Relaxed structures from a DFT study of SiO adsorbed on Al-terminated RuAl(100)

They can include metastable forms and reference structures, such as a clean host or a free molecule. Learned potentials proposed many of the starting structures, and made any amorphous part.

A slab (Al48ORu36Si), relaxed in rev-vdW-DF2 with the first 48 atoms held:
86
Lattice="10.7907 0 0 -4.1503 9.9606 0 0 0 25" pbc="T T F"
Al 0 0 6
Al 4.15 0.83 6
Al 8.3 1.66 6
Al 1.66 2.49 6
Al 5.81 3.32 6
Al -0.83 4.15 6
Al 3.32 4.98 6
Al 7.471 5.81 6
Al 0.83 6.64 6
Al 4.98 7.471 6
Al -1.66 8.3 6
Al 2.49 9.131 6
Ru 2.075 0.415 7.496
Ru 6.225 1.245 7.496
Ru -0.415 2.075 7.496
Ru 3.735 2.905 7.496
Ru 7.886 3.735 7.496
Ru 1.245 4.565 7.496
Ru 5.395 5.395 7.496
Ru -1.245 6.225 7.496
Ru 2.905 7.056 7.496
Ru 7.055 7.886 7.496
Ru 0.415 8.716 7.496
Ru 4.565 9.546 7.496
Al 0 0 8.993
Al 4.15 0.83 8.993
Al 8.3 1.66 8.993
Al 1.66 2.49 8.993
Al 5.81 3.32 8.993
Al -0.83 4.15 8.993
Al 3.32 4.98 8.993
Al 7.471 5.81 8.993
Al 0.83 6.64 8.993
Al 4.98 7.471 8.993
Al -1.66 8.3 8.993
Al 2.49 9.131 8.993
Ru 2.075 0.415 10.489
Ru 6.225 1.245 10.489
Ru -0.415 2.075 10.489
Ru 3.735 2.905 10.489
Ru 7.886 3.735 10.489
Ru 1.245 4.565 10.489
Ru 5.395 5.395 10.489
Ru -1.245 6.225 10.489
Ru 2.905 7.056 10.489
Ru 7.055 7.886 10.489
Ru 0.415 8.716 10.489
Ru 4.565 9.546 10.489
Al 4.139 0.853 11.976
Al 8.293 1.654 11.97
Al 1.654 2.498 11.988
Al 5.808 3.311 11.97
Al -0.814 4.13 11.964
Al 3.313 4.979 11.974
Al 7.446 5.817 11.964
Al 0.836 6.645 11.979
Al 4.99 7.467 11.988
Al -1.658 8.308 11.979
Al 2.515 9.129 11.976
Al 6.642 9.954 11.975
Ru -1.254 6.212 13.442
Ru 2.073 0.379 13.543
Ru 6.211 1.224 13.524
Ru -0.425 2.07 13.535
Ru 3.725 2.912 13.529
Ru 7.879 3.726 13.513
Ru 5.395 5.384 13.535
Ru 2.873 7.039 13.543
Ru 0.447 8.764 13.453
Ru 4.575 9.539 13.53
Ru 1.232 4.611 13.59
Ru 7.103 7.891 13.59
Al 0.003 0.005 14.819
Al 8.275 1.645 14.795
Al 1.65 2.488 14.779
Al 5.806 3.291 14.795
Al -0.854 4.165 14.784
Al 3.324 4.984 14.819
Al 7.493 5.793 14.784
Al 4.983 7.46 14.779
Al 4.087 0.881 14.908
Al 0.708 6.722 14.924
Al -1.537 8.219 14.925
Al 2.561 9.092 14.909
O -0.301 7.637 16.33
Si 0.674 9.107 16.486

A slab (Al48ORu36Si), relaxed in rev-vdW-DF2 with the first 48 atoms held:
86
Lattice="10.7907 0 0 -4.1503 9.9606 0 0 0 25" pbc="T T F"
Al 0 0 6
Al 4.15 0.83 6
Al 8.3 1.66 6
Al 1.66 2.49 6
Al 5.81 3.32 6
Al -0.83 4.15 6
Al 3.32 4.98 6
Al 7.471 5.81 6
Al 0.83 6.64 6
Al 4.98 7.471 6
Al -1.66 8.3 6
Al 2.49 9.131 6
Ru 2.075 0.415 7.496
Ru 6.225 1.245 7.496
Ru -0.415 2.075 7.496
Ru 3.735 2.905 7.496
Ru 7.886 3.735 7.496
Ru 1.245 4.565 7.496
Ru 5.395 5.395 7.496
Ru -1.245 6.225 7.496
Ru 2.905 7.056 7.496
Ru 7.055 7.886 7.496
Ru 0.415 8.716 7.496
Ru 4.565 9.546 7.496
Al 0 0 8.993
Al 4.15 0.83 8.993
Al 8.3 1.66 8.993
Al 1.66 2.49 8.993
Al 5.81 3.32 8.993
Al -0.83 4.15 8.993
Al 3.32 4.98 8.993
Al 7.471 5.81 8.993
Al 0.83 6.64 8.993
Al 4.98 7.471 8.993
Al -1.66 8.3 8.993
Al 2.49 9.131 8.993
Ru 2.075 0.415 10.489
Ru 6.225 1.245 10.489
Ru -0.415 2.075 10.489
Ru 3.735 2.905 10.489
Ru 7.886 3.735 10.489
Ru 1.245 4.565 10.489
Ru 5.395 5.395 10.489
Ru -1.245 6.225 10.489
Ru 2.905 7.056 10.489
Ru 7.055 7.886 10.489
Ru 0.415 8.716 10.489
Ru 4.565 9.546 10.489
Al 4.152 0.824 11.983
Al 8.292 1.662 11.967
Al 1.658 2.516 11.977
Al 5.803 3.317 11.972
Al -0.822 4.151 11.973
Al 3.32 4.97 11.981
Al 7.467 5.814 11.97
Al 0.826 6.644 11.987
Al 4.979 7.46 11.975
Al -1.648 8.301 11.972
Al 2.49 9.13 11.982
Al 6.638 9.959 11.958
Ru 2.063 0.425 13.487
Ru 6.202 1.232 13.518
Ru -0.422 2.075 13.536
Ru 7.88 3.733 13.516
Ru 5.401 5.384 13.543
Ru -1.242 6.233 13.515
Ru 2.882 7.048 13.52
Ru 7.061 7.891 13.539
Ru 0.443 8.71 13.53
Ru 4.578 9.547 13.502
Ru 3.733 2.887 13.561
Ru 1.239 4.602 13.57
Al 0.005 0.001 14.793
Al 8.273 1.65 14.782
Al 1.649 2.503 14.791
Al 5.818 3.292 14.806
Al -0.847 4.162 14.79
Al 3.32 4.992 14.806
Al 7.493 5.811 14.791
Al 4.959 7.467 14.777
Al -1.636 8.328 14.788
Al 4.103 0.791 14.903
Al 2.584 9.143 14.894
Al 0.771 6.626 15.018
Si 0.778 8.848 16.548
O 0.49 7.206 16.704
